Relaxed structures: Fm-3m KF(100) on I4/mmm Na2HgO2(001)

4 cells of KF(100) on 5 of Na2HgO2(001), with [01-1] along [2-10]; the film is strained by +0.4% and +0.4% in the plane and +0.1% along its normal. The learned potential PET-MAD placed the film on the substrate, for up to three pairs of terminations. DFT then relaxed up to 6 Å on each side of the interface, with the rest of the substrate held and the rest of the film rigid, and the same atoms of each slab alone.

The interface (28 F, 15 Hg, 28 K, 30 Na and 30 O atoms), relaxed in r2SCAN+rVV10:
131
Lattice="3.349 6.698 0 -6.698 3.349 0 0 0 50.4" pbc="T T F"
Na -1.667 1.675 7.109
Na -5.016 5.024 7.109
Na -1.667 5.024 7.109
Na 1.682 5.024 7.109
Na -1.667 8.373 7.109
O -6.688 3.348 7.429
O -3.339 3.348 7.429
O 0.01 3.348 7.429
O -3.339 6.697 7.429
O 0.01 6.697 7.429
Hg -6.691 3.352 9.421
Hg -3.342 3.352 9.421
Hg 0.007 3.351 9.421
Hg -3.342 6.7 9.421
Hg 0.007 6.7 9.421
O -3.351 3.348 11.403
O -0.002 3.348 11.403
O -3.351 6.697 11.403
O -0.002 6.697 11.403
O 3.346 6.697 11.403
Na -1.675 1.675 11.765
Na -5.024 5.024 11.765
Na -1.675 5.024 11.765
Na 1.675 5.024 11.765
Na -1.674 8.373 11.765
Na 0 0 13.69
Na -3.349 3.349 13.69
Na 0 3.349 13.69
Na -3.349 6.698 13.69
Na 0 6.698 13.69
O -1.675 1.675 14.061
O -5.024 5.024 14.061
O -1.675 5.024 14.061
O 1.675 5.024 14.061
O -1.674 8.373 14.061
Hg -1.675 1.675 16.056
Hg -5.024 5.024 16.056
Hg -1.675 5.024 16.056
Hg 1.675 5.024 16.056
Hg -1.674 8.373 16.056
O -1.675 1.675 18.051
O -5.024 5.024 18.051
O -1.675 5.024 18.051
O 1.675 5.024 18.051
O -1.674 8.373 18.051
Na 0 0 18.421
Na -3.349 3.349 18.421
Na 0 3.349 18.421
Na -3.349 6.698 18.421
Na 0 6.698 18.421
Na -1.684 1.673 20.358
Na -5.015 5.026 20.358
Na -1.673 5.015 20.358
Na 1.674 5.024 20.359
Na -1.677 8.382 20.358
O -0.008 3.342 20.716
O -6.69 3.357 20.716
O -3.342 6.69 20.717
O -0.007 6.707 20.714
O -3.349 3.349 20.794
Hg -0.025 0.069 22.693
Hg 0.018 3.281 22.693
Hg -3.284 6.718 22.694
Hg -0.072 6.675 22.69
Hg -3.354 3.349 22.773
O -0.088 0.084 24.669
O 0.075 3.266 24.67
Na 1.671 5.023 24.702
O -0.089 6.613 24.667
O -3.272 6.777 24.672
O -3.357 3.347 24.764
Na -1.868 1.532 25.114
Na -1.54 4.837 25.116
Na -4.848 5.164 25.118
Na -1.823 8.554 25.116
K -0.02 1.665 27.411
K -1.705 6.691 27.413
K -3.37 3.342 27.488
F -0.927 4.258 27.451
K 1.646 5.018 27.492
F -4.286 5.788 27.451
F 0.892 7.596 27.451
F -2.468 9.126 27.452
F -0.024 1.666 30.052
F -3.373 3.341 30.104
K -0.869 4.176 30.078
F 1.65 5.015 30.062
K -4.21 5.845 30.079
F -1.7 6.689 30.053
K 0.811 7.535 30.078
K -2.528 9.203 30.078
K -0.024 1.665 32.714
K -3.373 3.34 32.714
F -0.861 4.177 32.714
K 1.651 5.014 32.714
F -4.21 5.851 32.714
K -1.698 6.689 32.714
F 0.813 7.526 32.714
F -2.536 9.2 32.714
F -0.024 1.665 35.356
F -3.373 3.34 35.356
K -0.861 4.177 35.356
F 1.651 5.014 35.356
K -4.21 5.851 35.356
F -1.698 6.689 35.356
K 0.813 7.526 35.356
K -2.536 9.2 35.356
K -0.024 1.665 37.997
K -3.373 3.34 37.997
F -0.861 4.177 37.997
K 1.651 5.014 37.997
F -4.21 5.851 37.997
K -1.698 6.689 37.997
F 0.813 7.526 37.997
F -2.536 9.2 37.997
K -0.852 4.184 40.64
K -4.201 5.859 40.64
K 0.823 7.533 40.64
K -2.526 9.208 40.64
F -0.023 1.669 40.652
F -3.372 3.344 40.652
F 1.652 5.018 40.652
F -1.697 6.693 40.652
K -0.025 1.665 43.285
K -3.374 3.339 43.285
F -0.863 4.175 43.262
K 1.65 5.014 43.285
F -4.212 5.85 43.262
K -1.699 6.688 43.285
F 0.812 7.524 43.262
F -2.538 9.199 43.262

The strained slab of Fm-3m KF(100) alone (28 F and 28 K atoms), relaxed in r2SCAN+rVV10:
56
Lattice="3.349 6.698 0 -6.698 3.349 0 0 0 30.24" pbc="T T F"
K -0.023 1.662 7.191
K -3.372 3.337 7.191
F -0.86 4.174 7.209
K 1.652 5.011 7.191
F -4.209 5.848 7.209
K -1.697 6.686 7.191
F 0.814 7.523 7.209
F -2.535 9.197 7.209
F -0.023 1.663 9.83
F -3.372 3.337 9.83
K -0.86 4.174 9.838
F 1.651 5.012 9.83
K -4.208 5.848 9.838
F -1.698 6.686 9.83
K 0.815 7.523 9.838
K -2.534 9.197 9.838
K -0.022 1.662 12.479
K -3.371 3.337 12.479
F -0.859 4.174 12.479
K 1.652 5.011 12.479
F -4.208 5.848 12.479
K -1.696 6.686 12.479
F 0.815 7.523 12.479
F -2.534 9.197 12.479
F -0.022 1.662 15.12
F -3.371 3.337 15.12
K -0.859 4.174 15.12
F 1.652 5.011 15.12
K -4.208 5.848 15.12
F -1.696 6.686 15.12
K 0.815 7.523 15.12
K -2.534 9.197 15.12
K -0.022 1.662 17.762
K -3.371 3.337 17.762
F -0.859 4.174 17.762
K 1.652 5.011 17.762
F -4.208 5.848 17.762
K -1.696 6.686 17.762
F 0.815 7.523 17.762
F -2.534 9.197 17.762
F -0.021 1.666 20.416
F -3.37 3.341 20.416
K -0.85 4.181 20.405
F 1.654 5.015 20.416
K -4.199 5.856 20.405
F -1.695 6.69 20.416
K 0.824 7.53 20.405
K -2.525 9.205 20.405
K -0.023 1.661 23.049
K -3.372 3.336 23.049
F -0.861 4.172 23.027
K 1.652 5.01 23.049
F -4.21 5.846 23.027
K -1.697 6.685 23.049
F 0.813 7.521 23.027
F -2.536 9.195 23.027
